Relaxed structures from a DFT study of these cases:
- Cu on In's site with added H near the interface of amorphous Al2O3 on bixbyite In2O3(001)
- Cu on In's site near the interface of amorphous Al2O3 on bixbyite In2O3(001)

They can include metastable forms and reference structures, such as a clean host or a free molecule. Learned potentials proposed many of the starting structures, and made any amorphous part.

A periodic cell (Al44CuHIn47O138, charge +2, net moment 1 μB), relaxed in r2SCAN:
231
Lattice="10.1571 0 0 0 10.1571 0 0 0 26.5713" pbc="T T T"
O 6.705 4.118 0.062
O 2.128 4.54 0.16
O 3.913 9.349 0.319
In 0.196 4.951 0.993
In 2.648 7.718 0.962
In 0.229 9.79 1.065
In 7.967 2.709 1.167
In 2.767 2.769 1.174
In 5.32 5.405 1.17
In 7.637 7.718 1.173
In 5.282 0.498 1.287
O 9.343 1.222 2.092
O 1.228 6.405 2.123
O 6.351 9.078 2.146
O 4.277 3.976 2.195
O 4.019 6.751 2.311
O 1.741 9.133 2.412
O 3.69 1.307 2.542
O 8.841 4.149 2.481
O 6.786 6.286 2.499
O 9.107 8.632 2.478
O 6.55 1.715 2.598
O 1.432 3.616 2.6
In 7.871 0.11 3.345
In 2.709 5.212 3.302
In 10.048 2.681 3.675
In 0.521 7.738 3.658
In 5.554 7.717 3.663
In 4.969 2.654 3.753
In 2.697 0.14 3.983
In 7.85 5.216 4.037
O 4.053 8.714 4.732
O 1.4 1.708 4.828
O 6.509 3.653 4.815
O 9.157 6.801 4.83
O 8.805 1.267 4.88
O 3.713 4.128 4.886
O 1.781 6.341 4.867
O 6.84 9.169 4.857
O 6.402 6.423 5.228
O 1.29 9.112 5.206
O 4.147 1.319 5.269
O 9.268 4.025 5.26
In 0.204 0.5 6.235
In 2.743 2.691 6.215
In 7.837 2.687 6.236
In 5.321 4.876 6.212
In 0.208 5.577 6.226
In 2.727 7.792 6.185
In 7.81 7.773 6.227
In 5.286 9.958 6.2
O 4.21 6.465 7.136
O 6.398 1.347 7.187
O 1.323 4.047 7.224
O 9.239 9.128 7.196
O 3.693 9.203 7.531
O 1.755 1.298 7.59
O 4.125 3.651 7.616
O 6.896 4.117 7.582
O 8.805 6.362 7.627
O 1.406 6.823 7.629
O 6.466 8.741 7.63
O 9.153 1.754 7.702
In 2.827 5.28 8.273
In 7.802 0.145 8.427
In 0.533 2.712 8.792
In 5.631 2.687 8.778
In 4.925 7.799 8.755
In 10.009 7.768 8.772
In 2.719 0.162 9.088
In 7.834 5.227 9.148
O 2.079 4.022 9.843
O 4.057 1.718 9.93
O 3.654 6.377 9.925
O 6.465 6.799 9.855
O 1.349 8.769 9.878
O 6.873 1.289 9.956
O 8.738 9.116 9.952
O 9.342 3.803 10.084
O 6.416 4.05 10.314
O 4.114 9.144 10.305
O 1.263 1.352 10.359
H 1.71 4.699 10.428
O 9.249 6.342 10.494
In 5.229 0.53 11.312
In 7.822 2.73 11.335
In 5.238 5.579 11.282
In 2.69 7.827 11.265
In 0.112 9.97 11.329
In 2.684 2.585 11.398
In 7.709 7.771 11.351
Cu 10.145 5.035 11.463
O 4.08 4.024 12.164
O 1.092 6.361 12.246
O 6.259 9.126 12.239
O 9.175 1.348 12.379
O 1.148 3.801 12.485
O 6.383 1.815 12.631
O 6.718 6.373 12.642
O 8.616 4.092 12.748
O 3.946 6.853 12.673
O 9.076 8.759 12.677
O 1.667 9.118 12.665
O 3.564 1.304 12.879
In 2.64 5.271 13.34
In 7.642 0.138 13.446
In 0.365 7.697 13.837
In 4.893 2.761 13.868
In 9.909 2.793 13.915
In 5.433 7.753 13.956
In 7.796 5.322 14.209
In 2.479 0.074 14.304
O 3.671 4.229 14.782
O 8.859 6.991 14.91
O 6.914 8.97 14.879
O 4.088 9.064 15.019
O 1.012 1.503 15.066
O 6.64 3.593 15.108
O 8.62 1.15 15.199
O 5.745 1.268 15.19
O 2.005 6.354 15.178
O 5.984 6.145 15.279
O 9.299 4.186 15.403
O 1.025 8.977 15.424
Al 7.197 2.024 15.795
Al 7.95 8.115 15.95
Al 4.706 0.189 16.08
Al 10.067 0.231 16.095
O 3.268 1.198 16.296
Al 5.973 4.748 16.298
Al 3.022 4.976 16.27
O 1.567 3.947 16.475
Al 1.659 7.368 16.655
Al 1.849 2.154 16.75
Al 0.01 4.815 16.787
O 9.072 9.102 16.926
O 4.554 4.103 17.125
O 0.121 6.551 17.251
O 7 7.634 17.345
O 7.428 4.891 17.391
O 0.55 1.14 17.534
O 2.972 6.267 17.546
O 5.584 9.982 17.532
O 7.271 2.111 17.555
O 1.397 8.591 17.974
Al 9.801 8.149 18.338
Al 7.974 3.501 18.444
O 9.736 3.998 18.407
Al 7.439 6.328 18.396
O 2.363 2.82 18.528
Al 5.827 8.425 18.486
Al 4.086 3.233 18.585
Al 6.479 0.874 18.705
O 4.135 8.207 18.942
O 5.928 6.525 19.249
Al 0.691 0.736 19.274
Al 3.715 6.416 19.278
Al 2.53 8.769 19.287
O 4.955 1.844 19.373
O 8.739 6.972 19.44
Al 1.044 3.599 19.484
O 6.79 9.435 19.573
O 9.698 9.536 19.62
O 6.861 3.96 19.715
O 4.15 4.599 19.689
O 2.385 0.293 19.768
O 7.662 1.481 20.013
O 2.127 7.254 20.096
O 0.233 2.189 20.226
O 1.774 4.723 20.65
Al 5.847 5.309 20.605
Al 8.19 9.886 20.646
Al 3.887 1.019 20.758
Al 6.457 2.588 20.903
O 4.323 6.349 21.192
Al 8.449 6.82 21.242
Al 1.489 6.321 21.442
O 3.05 2.434 21.529
Al 3.574 4.232 21.483
O 5.519 1.216 21.712
Al 9.274 2.306 21.657
O 5.388 3.942 21.78
O 7.164 5.761 21.752
O 7.856 8.421 21.792
O 3.692 9.491 21.756
O 9.104 0.566 22.046
O 9.937 6.154 21.964
O 7.748 3.03 22.065
Al 3.949 7.74 22.18
O 0.179 3.388 22.633
O 2.308 7.306 22.734
Al 1.875 2.795 22.926
O 1.448 0.92 22.971
Al 6.821 4.233 23.076
O 2.796 4.462 23.081
Al 2.9 10.129 23.193
Al 6.962 8.336 23.342
Al 10.11 0.049 23.401
Al 5.695 1.167 23.448
Al 9.871 4.976 23.391
O 5.214 7.828 23.475
O 0.057 8.538 23.948
O 6.886 10.037 24.003
O 4.09 0.873 24.126
O 6.17 2.707 24.125
O 8.308 4.707 24.128
O 5.908 5.342 24.256
O 0.847 5.81 24.504
O 7.863 7.333 24.456
Al 1.711 7.599 24.477
O 2.528 9.227 24.614
O 1.74 2.984 24.703
O 9.479 1.029 24.805
Al 2.467 4.77 24.943
Al 4.908 6.676 24.867
O 3.178 6.665 25.257
Al 7.897 0.39 25.392
Al 7.425 5.697 25.366
Al 9.391 7.758 25.39
Al 0.503 2.156 25.602
O 4.294 4.382 25.598
Al 3.241 0.361 25.741
Al 5.534 3.014 25.726
O 6.024 6.806 26.306
O 0.879 8 26.293
O 8.573 9.165 26.324
O 6.881 1.356 26.43
O 4.279 1.874 26.471
O 8.798 6.321 26.538
O 1.617 1.052 26.55
O 9.676 3.206 26.563

A periodic cell (Al44CuHIn47O138, charge +2, net moment 1 μB), relaxed in r2SCAN:
231
Lattice="10.1571 0 0 0 10.1571 0 0 0 26.5713" pbc="T T T"
O 6.703 4.119 0.064
O 2.123 4.543 0.16
O 3.901 9.351 0.329
In 0.192 4.955 0.999
In 2.634 7.73 0.976
In 0.218 9.798 1.07
In 7.962 2.717 1.171
In 2.76 2.775 1.179
In 5.31 5.409 1.171
In 7.628 7.721 1.175
In 5.269 0.506 1.295
O 9.336 1.234 2.093
O 1.217 6.415 2.13
O 6.341 9.085 2.14
O 4.263 3.987 2.204
O 4.005 6.758 2.312
O 1.727 9.146 2.422
O 8.827 4.161 2.489
O 6.769 6.297 2.499
O 9.095 8.647 2.476
O 3.678 1.316 2.552
O 6.536 1.729 2.597
O 1.42 3.628 2.601
In 7.86 0.128 3.34
In 2.692 5.224 3.309
In 10.033 2.703 3.681
In 5.527 7.735 3.659
In 0.506 7.753 3.663
In 4.957 2.669 3.761
In 2.68 0.155 3.999
In 7.824 5.234 4.044
O 4.03 8.727 4.742
O 1.388 1.736 4.838
O 6.481 3.683 4.822
O 9.131 6.819 4.809
O 6.81 9.203 4.846
O 8.783 1.297 4.875
O 3.692 4.142 4.898
O 1.758 6.353 4.876
O 6.357 6.45 5.228
O 1.272 9.127 5.218
O 4.13 1.345 5.28
O 9.254 4.049 5.272
In 0.188 0.534 6.228
In 2.734 2.721 6.236
In 7.813 2.719 6.236
In 5.255 4.915 6.228
In 0.189 5.601 6.239
In 2.704 7.79 6.208
In 7.782 7.812 6.196
In 5.264 9.983 6.204
O 6.373 1.386 7.192
O 4.136 6.459 7.182
O 9.202 9.179 7.17
O 1.324 4.076 7.253
O 3.671 9.227 7.53
O 1.749 1.312 7.59
O 6.833 4.159 7.559
O 8.767 6.422 7.563
O 6.447 8.777 7.622
O 9.143 1.79 7.694
O 4.065 3.685 7.691
O 1.369 6.837 7.66
In 7.779 0.199 8.422
In 2.736 5.269 8.431
In 4.9 7.826 8.736
In 9.977 7.857 8.73
In 0.548 2.724 8.78
In 5.629 2.734 8.791
In 2.719 0.193 9.097
In 7.754 5.334 9.068
O 9.323 3.99 9.847
O 4.053 1.768 9.934
O 3.697 6.391 9.938
O 6.442 6.868 9.85
O 1.35 8.812 9.859
O 8.729 9.21 9.945
O 6.89 1.37 9.966
O 1.728 4.178 10.105
O 6.456 4.102 10.321
O 4.12 9.183 10.302
O 1.265 1.394 10.374
O 9.195 6.504 10.373
Cu 0.285 5.223 10.71
In 2.7 7.828 11.238
In 5.234 0.574 11.321
In 5.27 5.618 11.29
In 7.716 7.82 11.332
In 0.131 9.986 11.322
In 2.692 2.666 11.372
In 7.867 2.808 11.35
O 1.226 6.288 11.997
O 4.115 4.055 12.168
O 6.272 9.157 12.235
O 9.184 1.349 12.379
H 0.665 4.039 12.493
O 6.422 1.857 12.627
O 6.788 6.367 12.62
O 8.829 4.056 12.747
O 4.014 6.906 12.668
O 9.111 8.751 12.665
O 1.684 9.104 12.655
O 3.586 1.326 12.864
O 1.385 3.567 12.958
In 2.726 5.334 13.348
In 7.661 0.139 13.432
In 0.41 7.644 13.777
In 4.914 2.771 13.856
In 5.486 7.755 13.958
In 9.856 2.663 14.068
In 7.885 5.293 14.156
In 2.504 0.055 14.281
O 3.832 4.36 14.808
O 8.902 6.969 14.881
O 6.957 8.967 14.873
O 1.858 6.413 15.011
O 4.111 9.06 15.021
O 1.035 1.417 15.134
O 6.679 3.574 15.08
O 8.633 1.123 15.22
O 5.757 1.26 15.174
O 6.104 6.159 15.264
O 1.048 8.943 15.419
O 9.286 4.133 15.469
Al 7.2 2.007 15.805
Al 7.971 8.064 15.93
Al 4.723 0.189 16.078
Al 10.114 0.157 16.132
O 3.309 1.211 16.326
Al 6.005 4.74 16.252
Al 3.115 4.861 16.337
O 1.613 3.912 16.445
Al 1.644 7.369 16.57
Al 1.861 2.105 16.78
Al 0.05 4.786 16.796
O 9.088 9.049 16.929
O 4.617 4.054 17.149
O 0.15 6.517 17.245
O 7.008 7.62 17.339
O 7.431 4.874 17.391
O 3.002 6.259 17.447
O 5.614 9.98 17.522
O 0.561 1.102 17.572
O 7.287 2.095 17.562
O 1.406 8.559 17.949
Al 9.82 8.101 18.337
Al 7.989 3.495 18.435
O 9.764 3.971 18.412
Al 7.429 6.309 18.387
O 2.381 2.811 18.531
Al 5.842 8.424 18.462
Al 4.114 3.192 18.605
Al 6.502 0.855 18.711
O 4.147 8.192 18.9
Al 3.759 6.403 19.247
O 5.91 6.492 19.23
Al 0.694 0.696 19.306
Al 2.54 8.741 19.253
O 4.971 1.809 19.386
O 8.737 6.939 19.432
Al 1.057 3.568 19.502
O 6.797 9.41 19.573
O 9.711 9.489 19.634
O 6.872 3.932 19.715
O 4.151 4.582 19.682
O 2.397 0.257 19.77
O 7.676 1.45 20.026
O 2.154 7.214 20.058
O 0.246 2.159 20.243
Al 5.854 5.286 20.603
O 1.782 4.697 20.66
Al 8.198 9.858 20.653
Al 3.899 0.99 20.769
Al 6.469 2.564 20.909
O 4.339 6.337 21.187
Al 8.454 6.8 21.238
Al 1.5 6.309 21.421
O 3.057 2.412 21.526
Al 3.577 4.215 21.483
O 5.528 1.198 21.723
Al 9.28 2.284 21.668
O 7.171 5.739 21.745
O 5.392 3.922 21.775
O 7.858 8.399 21.794
O 3.705 9.477 21.762
O 9.948 6.141 21.951
O 9.112 0.543 22.053
O 7.755 3.01 22.073
Al 3.959 7.723 22.178
O 0.184 3.373 22.635
O 2.309 7.299 22.714
Al 1.883 2.782 22.931
O 1.456 0.907 22.976
Al 6.826 4.218 23.079
O 2.809 4.442 23.084
Al 2.907 10.113 23.198
Al 6.966 8.326 23.346
Al 10.117 0.038 23.411
Al 9.877 4.967 23.385
Al 5.697 1.156 23.458
O 5.22 7.816 23.474
O 0.06 8.525 23.95
O 6.889 10.026 24.008
O 4.089 0.863 24.133
O 6.171 2.698 24.128
O 8.314 4.7 24.127
O 5.914 5.331 24.254
O 0.851 5.803 24.496
O 7.867 7.324 24.46
Al 1.712 7.584 24.468
O 2.53 9.212 24.616
O 1.741 2.978 24.707
O 9.48 1.025 24.807
Al 2.471 4.765 24.942
Al 4.909 6.66 24.863
O 3.179 6.648 25.234
Al 7.896 0.39 25.397
Al 7.428 5.689 25.367
Al 9.393 7.753 25.396
Al 0.499 2.158 25.606
O 4.296 4.376 25.603
Al 3.233 0.357 25.745
Al 5.537 3.007 25.732
O 6.02 6.802 26.303
O 0.879 7.994 26.296
O 8.572 9.164 26.324
O 6.877 1.359 26.431
O 4.273 1.875 26.476
O 8.796 6.319 26.543
O 1.611 1.05 26.553
O 9.673 3.209 26.566

A periodic cell (Al44CuHIn47O138, charge +2, net moment 1 μB), relaxed in r2SCAN:
231
Lattice="10.1571 0 0 0 10.1571 0 0 0 26.5713" pbc="T T T"
O 6.71 4.122 0.056
O 2.131 4.537 0.158
O 3.921 9.348 0.31
In 0.199 4.951 0.988
In 2.655 7.717 0.95
In 0.235 9.79 1.061
In 7.974 2.712 1.161
In 2.772 2.764 1.171
In 5.327 5.407 1.166
In 7.642 7.718 1.174
In 5.289 0.497 1.28
O 9.351 1.224 2.085
O 1.235 6.407 2.109
O 6.355 9.078 2.144
O 4.288 3.97 2.178
O 4.026 6.752 2.302
O 1.752 9.132 2.403
O 3.702 1.303 2.537
O 8.846 4.15 2.477
O 6.79 6.286 2.501
O 9.115 8.635 2.473
O 6.565 1.716 2.589
O 1.439 3.618 2.595
In 7.881 0.112 3.338
In 2.719 5.212 3.284
In 0.534 7.739 3.647
In 4.992 2.655 3.739
In 10.06 2.678 3.669
In 5.558 7.715 3.662
In 2.716 0.124 3.979
In 7.849 5.213 4.039
O 4.063 8.7 4.744
O 1.418 1.691 4.805
O 6.518 3.651 4.827
O 1.796 6.344 4.843
O 9.162 6.805 4.816
O 8.821 1.261 4.877
O 3.738 4.128 4.856
O 6.846 9.174 4.851
O 9.27 4.026 5.247
O 6.398 6.425 5.236
O 1.305 9.095 5.205
O 4.184 1.309 5.252
In 0.222 0.486 6.22
In 2.784 2.685 6.171
In 7.862 2.684 6.234
In 5.3 4.879 6.214
In 0.229 5.579 6.192
In 2.736 7.76 6.198
In 7.819 7.792 6.21
In 5.299 9.952 6.208
O 1.367 4.043 7.103
O 6.438 1.337 7.191
O 4.178 6.425 7.182
O 9.247 9.136 7.204
O 1.813 1.252 7.539
O 3.699 9.192 7.533
O 4.141 3.63 7.609
O 6.903 4.112 7.58
O 8.795 6.367 7.589
O 1.4 6.796 7.626
O 6.475 8.738 7.637
O 9.2 1.78 7.71
In 7.828 0.15 8.448
In 2.785 5.224 8.389
In 0.681 2.715 8.674
In 4.906 7.802 8.748
In 5.64 2.665 8.763
In 10.02 7.736 8.764
In 2.716 0.145 9.097
In 7.725 5.331 9.081
O 1.905 4.02 9.824
O 4.069 1.709 9.913
O 6.455 6.845 9.868
O 1.349 8.742 9.876
O 6.862 1.288 9.978
O 3.695 6.384 9.953
O 8.749 9.075 9.955
O 6.453 4.082 10.295
O 4.096 9.136 10.316
O 1.254 1.329 10.36
O 9.524 3.455 10.378
O 9.262 6.167 10.401
H 10.003 2.753 10.872
In 5.179 0.511 11.337
In 2.693 2.707 11.284
In 5.242 5.605 11.305
In 2.679 7.798 11.265
In 0.123 9.952 11.33
In 7.678 2.736 11.427
Cu 0.136 4.971 11.434
In 7.733 7.753 11.359
O 4.122 4.039 12.175
O 1.099 6.364 12.238
O 6.266 9.117 12.237
O 9.161 1.345 12.373
O 1.172 3.797 12.557
O 6.737 6.375 12.645
O 6.324 1.77 12.681
O 3.953 6.867 12.694
O 9.089 8.736 12.676
O 1.666 9.097 12.67
O 3.51 1.345 12.839
O 8.59 4.066 12.786
In 2.654 5.281 13.342
In 7.653 0.115 13.445
In 4.835 2.743 13.896
In 9.891 2.791 13.948
In 0.379 7.68 13.855
In 5.431 7.767 13.966
In 7.793 5.324 14.228
In 2.467 0.095 14.281
O 3.659 4.242 14.796
O 8.856 6.995 14.92
O 6.912 8.974 14.888
O 4.073 9.082 15.013
O 1 1.504 15.079
O 6.62 3.593 15.111
O 8.607 1.152 15.198
O 5.718 1.274 15.215
O 1.985 6.367 15.177
O 5.978 6.151 15.28
O 9.284 4.188 15.43
O 1.022 8.986 15.429
Al 7.178 2.025 15.797
Al 7.948 8.118 15.96
Al 4.68 0.193 16.096
Al 10.063 0.232 16.104
O 3.253 1.213 16.305
Al 5.96 4.751 16.299
Al 3.008 4.981 16.282
O 1.554 3.955 16.486
Al 1.65 7.382 16.658
Al 1.834 2.161 16.762
Al 0.001 4.823 16.804
O 9.066 9.107 16.935
O 4.541 4.111 17.131
O 0.115 6.56 17.261
O 7.414 4.894 17.395
O 6.994 7.636 17.351
O 0.536 1.147 17.544
O 2.961 6.276 17.548
O 5.566 9.977 17.542
O 7.262 2.111 17.557
O 1.391 8.601 17.981
Al 9.795 8.153 18.348
Al 7.964 3.501 18.445
O 9.725 4.005 18.42
Al 7.434 6.33 18.4
O 2.353 2.826 18.535
Al 5.82 8.422 18.496
Al 4.076 3.235 18.589
Al 6.469 0.873 18.706
O 4.126 8.205 18.952
Al 0.683 0.739 19.281
Al 3.698 6.418 19.285
O 5.926 6.533 19.258
Al 2.523 8.774 19.296
O 4.946 1.846 19.373
O 8.734 6.975 19.445
Al 1.035 3.603 19.493
O 6.783 9.437 19.577
O 9.693 9.539 19.628
O 6.851 3.962 19.715
O 4.142 4.604 19.69
O 2.379 0.298 19.773
O 7.655 1.484 20.013
O 2.115 7.257 20.1
O 0.227 2.192 20.234
Al 5.841 5.313 20.606
O 1.768 4.727 20.655
Al 8.182 9.89 20.65
Al 3.883 1.023 20.759
Al 6.452 2.591 20.904
O 4.313 6.35 21.195
Al 8.443 6.822 21.246
Al 1.482 6.324 21.448
O 3.047 2.439 21.529
Al 3.57 4.238 21.486
O 5.515 1.219 21.712
Al 9.27 2.309 21.664
O 5.382 3.945 21.781
O 7.158 5.763 21.755
O 7.85 8.424 21.794
O 3.688 9.492 21.754
O 9.932 6.157 21.968
O 9.096 0.57 22.05
O 7.745 3.034 22.064
Al 3.946 7.742 22.183
O 0.176 3.39 22.638
O 2.305 7.309 22.737
Al 1.873 2.798 22.926
O 1.445 0.921 22.967
Al 6.818 4.237 23.075
O 2.792 4.466 23.083
Al 2.897 10.131 23.191
Al 6.958 8.339 23.344
Al 10.107 0.05 23.4
Al 5.693 1.17 23.448
Al 9.869 4.978 23.395
O 5.211 7.831 23.477
O 0.054 8.539 23.945
O 6.884 10.039 24.004
O 4.087 0.874 24.122
O 6.169 2.71 24.122
O 8.306 4.708 24.129
O 5.906 5.346 24.255
O 0.846 5.811 24.507
O 7.861 7.334 24.454
Al 1.708 7.602 24.479
O 2.525 9.23 24.612
O 1.745 2.982 24.702
O 9.481 1.029 24.805
Al 2.468 4.77 24.943
Al 4.906 6.677 24.869
O 3.177 6.669 25.261
Al 7.898 0.392 25.391
Al 7.424 5.698 25.366
Al 9.388 7.761 25.388
Al 0.507 2.156 25.6
O 4.296 4.387 25.595
Al 3.245 0.363 25.737
Al 5.535 3.018 25.724
O 6.026 6.81 26.305
O 0.877 8.003 26.288
O 8.572 9.167 26.322
O 6.884 1.361 26.427
O 1.622 1.053 26.549
O 4.283 1.874 26.465
O 8.798 6.323 26.536
O 9.68 3.209 26.556

A periodic cell (Al44CuHIn47O138, charge +3), relaxed in r2SCAN:
231
Lattice="10.1571 0 0 0 10.1571 0 0 0 26.5713" pbc="T T T"
O 6.745 4.162 0.037
O 8.815 6.343 0.01
O 2.227 4.53 0.1
O 3.954 9.352 0.285
In 0.292 4.94 0.99
In 2.663 7.738 0.979
In 0.264 9.817 1.069
In 8.029 2.733 1.188
In 2.807 2.784 1.166
In 5.381 5.434 1.241
In 7.71 7.758 1.236
In 5.285 0.508 1.304
O 9.377 1.249 2.08
O 1.276 6.423 2.114
O 6.377 9.099 2.145
O 4.321 3.986 2.181
O 4.059 6.775 2.32
O 1.778 9.155 2.406
O 3.712 1.325 2.535
O 8.886 4.177 2.479
O 6.838 6.318 2.51
O 9.157 8.678 2.5
O 6.578 1.738 2.569
O 1.465 3.646 2.574
In 2.746 5.232 3.32
In 7.898 0.146 3.363
In 10.089 2.711 3.691
In 5.585 7.748 3.694
In 0.561 7.755 3.674
In 5.001 2.669 3.764
In 2.724 0.161 3.998
In 7.892 5.231 4.058
O 4.073 8.735 4.736
O 1.432 1.73 4.824
O 6.543 3.67 4.807
O 9.186 6.822 4.828
O 8.839 1.297 4.874
O 3.746 4.139 4.877
O 1.808 6.36 4.866
O 6.865 9.191 4.857
O 6.431 6.437 5.226
O 1.316 9.133 5.205
O 4.176 1.335 5.263
O 9.301 4.043 5.263
In 0.228 0.516 6.246
In 2.769 2.705 6.228
In 7.862 2.704 6.248
In 5.349 4.893 6.223
In 0.233 5.596 6.243
In 2.749 7.81 6.201
In 7.837 7.79 6.24
In 5.306 9.977 6.219
O 4.231 6.478 7.134
O 6.421 1.364 7.185
O 1.348 4.06 7.221
O 9.261 9.142 7.196
O 3.712 9.221 7.534
O 1.777 1.311 7.587
O 4.149 3.665 7.611
O 6.916 4.131 7.578
O 8.824 6.372 7.626
O 1.426 6.838 7.63
O 6.484 8.754 7.629
O 9.176 1.764 7.698
In 2.848 5.292 8.281
In 7.822 0.157 8.435
In 0.549 2.725 8.8
In 5.644 2.694 8.786
In 4.943 7.811 8.765
In 10.022 7.774 8.785
In 2.729 0.17 9.097
In 7.849 5.235 9.156
O 2.092 4.029 9.842
O 4.066 1.726 9.929
O 3.668 6.387 9.924
O 6.478 6.804 9.851
O 1.362 8.778 9.881
O 6.882 1.295 9.957
O 8.749 9.122 9.952
O 9.35 3.808 10.082
O 6.426 4.056 10.311
O 4.122 9.15 10.307
O 1.27 1.358 10.357
H 1.717 4.702 10.428
O 9.26 6.349 10.494
In 5.233 0.535 11.319
In 7.825 2.732 11.341
In 5.244 5.579 11.284
In 2.697 7.833 11.27
In 0.118 9.978 11.334
In 2.69 2.588 11.402
In 7.712 7.776 11.352
Cu 10.151 5.038 11.464
O 4.087 4.024 12.166
O 1.097 6.363 12.245
O 6.261 9.126 12.24
O 9.178 1.351 12.382
O 1.149 3.802 12.482
O 6.386 1.814 12.639
O 6.72 6.375 12.637
O 8.621 4.096 12.744
O 3.948 6.853 12.672
O 9.075 8.764 12.676
O 1.664 9.116 12.669
O 3.563 1.297 12.878
In 2.643 5.27 13.336
In 7.642 0.134 13.45
In 0.354 7.693 13.83
In 4.885 2.751 13.875
In 9.91 2.791 13.913
In 5.432 7.756 13.953
In 7.787 5.318 14.203
In 2.477 0.066 14.306
O 3.645 4.209 14.782
O 8.85 6.987 14.908
O 6.907 8.968 14.887
O 4.079 9.052 15.021
O 1.004 1.486 15.065
O 6.625 3.587 15.105
O 8.614 1.142 15.203
O 5.734 1.256 15.204
O 1.996 6.338 15.185
O 5.976 6.144 15.269
O 9.278 4.173 15.401
O 1.017 8.955 15.435
Al 7.187 2.019 15.79
Al 7.938 8.105 15.956
Al 4.698 0.169 16.089
Al 10.053 0.217 16.096
O 3.261 1.185 16.303
Al 5.957 4.749 16.287
Al 2.989 4.969 16.262
O 1.542 3.93 16.479
Al 1.623 7.367 16.645
Al 1.837 2.137 16.738
Al 10.146 4.806 16.78
O 9.06 9.094 16.938
O 4.537 4.112 17.115
O 0.086 6.544 17.25
O 7.407 4.884 17.39
O 6.989 7.618 17.354
O 0.54 1.128 17.534
O 7.248 2.095 17.553
O 2.901 6.235 17.567
O 5.542 9.942 17.561
O 1.385 8.575 17.988
Al 9.79 8.136 18.348
Al 7.948 3.491 18.432
O 9.709 3.981 18.399
Al 7.458 6.319 18.397
O 2.357 2.803 18.524
Al 5.81 8.374 18.524
Al 4.075 3.225 18.561
Al 6.472 0.841 18.691
O 4.107 8.135 18.977
Al 0.684 0.721 19.267
Al 3.577 6.372 19.293
O 6.006 6.558 19.327
Al 2.514 8.752 19.302
O 4.958 1.854 19.379
Al 1.021 3.584 19.451
O 8.752 6.948 19.462
O 6.776 9.419 19.585
O 9.691 9.527 19.63
O 6.844 3.961 19.712
O 4.138 4.597 19.667
O 2.384 0.281 19.77
O 7.66 1.467 20.004
O 2.071 7.254 20.141
O 0.233 2.176 20.229
O 1.744 4.721 20.607
Al 5.818 5.302 20.596
Al 8.179 9.863 20.641
Al 3.866 1.018 20.742
Al 6.421 2.564 20.855
O 4.259 6.3 21.207
Al 8.397 6.782 21.245
O 3.029 2.435 21.528
Al 3.54 4.243 21.458
Al 1.445 6.283 21.48
Al 9.233 2.286 21.619
O 5.5 1.191 21.693
O 5.349 3.913 21.768
O 7.092 5.745 21.829
O 7.843 8.393 21.802
O 3.677 9.469 21.763
O 7.719 3.025 22.02
O 9.881 6.117 21.989
O 9.069 0.555 22.052
Al 3.905 7.715 22.17
O 0.103 3.369 22.656
O 2.269 7.297 22.764
Al 1.82 2.797 22.883
O 1.431 0.913 22.961
Al 6.77 4.167 23.03
O 2.688 4.508 23.021
Al 2.889 10.132 23.186
Al 6.965 8.313 23.346
Al 10.092 0.051 23.392
Al 5.697 1.134 23.417
Al 9.771 4.956 23.408
O 5.213 7.788 23.467
O 0.022 8.541 23.959
O 6.878 10.01 24.016
O 4.098 0.862 24.119
O 6.239 2.656 24.089
O 8.158 4.726 24.142
O 5.465 5.166 24.304
O 0.767 5.789 24.526
O 7.824 7.297 24.491
Al 1.673 7.623 24.491
O 2.525 9.23 24.614
O 1.75 2.982 24.665
O 9.486 1.031 24.81
Al 2.391 4.779 24.873
Al 4.84 6.79 24.907
O 4.557 4.362 25.201
O 3.134 6.651 25.276
Al 7.9 0.405 25.383
Al 9.37 7.772 25.405
Al 7.46 5.688 25.494
Al 0.524 2.159 25.586
Al 3.259 0.374 25.725
Al 5.694 2.898 25.735
O 6.01 6.753 26.273
O 0.871 8.02 26.297
O 8.555 9.184 26.333
O 6.897 1.435 26.394
O 1.65 1.07 26.539
O 4.319 1.916 26.453
O 9.703 3.239 26.531
